Crystal record: PbHgBr2I2 (C2/m)

This crystal was modelled from PbCdBr2I2 (C2/m; itself a constructed crystal) by replacing Cd by Hg.

Our DFT code relaxed the cell in r2SCAN+D3(BJ), with our DFT code's soft PAW datasets, plane waves to 500 eV, Gaussian smearing of 0.02 eV. A copy was also relaxed with the hybrid HSE06+D3(BJ) (our DFT code) and rVV10 (our DFT code).

Computing times, on virtual CPUs of a shared AMD EPYC server
Method | k-points | One run
r2SCAN+D3(BJ) (our DFT code) | 6×4×6 | 74 s on 1 CPU
r2SCAN+D3(BJ) (VASP) | 6×4×6 | not given
rVV10 (our DFT code) | 6×4×6 | 38 s on 1 CPU
r2SCAN+rVV10 (our DFT code) | 6×4×6 | 34 s on 1 CPU
DD-PBE0 (our DFT code) | 3×2×3 | 40 s on 1 CPU
HSE06+D3(BJ) (our DFT code) | 4×2×4 | 56 s on 1 CPU
One run is the wall time to compute the 6-atom cell from scratch, at fixed geometry with those k-points, plus any analysis of its bands, orbitals and charges, which differs between methods. One run of DD-PBE0 (our DFT code) leaves out the run for its permittivity. Semilocal runs correct the energies, forces and stresses of HSE06+D3(BJ) (our DFT code) for a coarse k-mesh, and a single run's time leaves them out.

A machine-learned potential finds that this structure, once disturbed, distorts and gains at least 9 meV per atom. Spin-orbit coupling is left out of the properties listed below, though the crystal holds Hg, I and Pb. The formation energy's elemental references include the Br2 molecule and the I2 molecule. HSE06+D3(BJ) (our DFT code): In tests on layered crystals, this functional made a layer's own lattice about 1% too small, and put the layers about 3% too close. The HSE06+D3(BJ) k-mesh is coarse, which can put its gap about 0.05 eV off.

The crystal is monoclinic (C2/m). Its primitive cell in JSON:
{"lattice_angstrom": [[4.3, 0.0, 0.0], [0.0, 7.6036, -0.0903], [-2.15, -3.7933, 6.6946]], "species": ["Br", "Br", "Hg", "I", "I", "Pb"], "fractional": [[0.376, 0.6975, 0.7519], [0.624, 0.3025, 0.2481], [0.5, 0.5, 0.0], [0.134, 0.7778, 0.2681], [0.866, 0.2222, 0.7319], [0.0, 0.0, 0.0]]}

At 0 K, r2SCAN+D3(BJ) finds no imaginary vibration at the zone centre, though rVV10 finds almost no stiffness against one strain.

Band gap (eV): r2SCAN+D3(BJ) gives 1.63, HSE06+D3(BJ) gives 2.09, rVV10 gives 0.89
Formation energy (eV/atom): r2SCAN+D3(BJ) gives −0.866, HSE06+D3(BJ) gives −0.872, rVV10 gives −0.849
Volume per atom (Å³): r2SCAN+D3(BJ) gives 36.23, HSE06+D3(BJ) gives 34.32, rVV10 gives 36.34
Harmonic-mean electron mass (m_e): rVV10 gives 0.242

In r2SCAN+D3(BJ) the gap is indirect; the valence edge is mainly I p; the conduction edge is mainly Hg s and I p.